Relaxed crystal structures

Sc2SiSe (Cmcm), relaxed in HSE06:
{"group": "Cmcm", "cell": {"a": 3.866, "b": 21.028, "c": 3.742}, "sites": [["Sc", "4c", 0, 0.0639, 0.25], ["Sc", "4c", 0, 0.3313, 0.25], ["Si", "4c", 0, 0.4598, 0.25], ["Se", "4c", 0, 0.1927, 0.25]]}

Sc2SiSe (I41/amd), relaxed in HSE06:
{"group": "I4_1/amd", "origin": 1, "cell": {"a": 5.456, "c": 10.988}, "sites": [["Si", "4a", 0, 0, 0], ["Se", "4b", 0, 0, 0.5], ["Sc", "8e", 0, 0, 0.2444]]}

Y2SiTe (Cmcm), relaxed in HSE06:
{"group": "Cmcm", "cell": {"a": 4.245, "b": 23.384, "c": 4.054}, "sites": [["Y", "4c", 0, 0.0605, 0.25], ["Y", "4c", 0, 0.3388, 0.25], ["Si", "4c", 0, 0.4628, 0.25], ["Te", "4c", 0, 0.1937, 0.25]]}

CdSiAsP (Cc), relaxed in HSE06:
{"group": "Cc", "cell": {"a": 8.21, "b": 8.211, "c": 6.698, "beta": 126.98}, "sites": [["Cd", "4a", 0, 0.8669, 0], ["Si", "4a", 0.487, 0.8802, -0.0003], ["P", "4a", 0.388, 0.8992, 0.249], ["As", "4a", 0.3452, 0.3556, 0.2506]]}
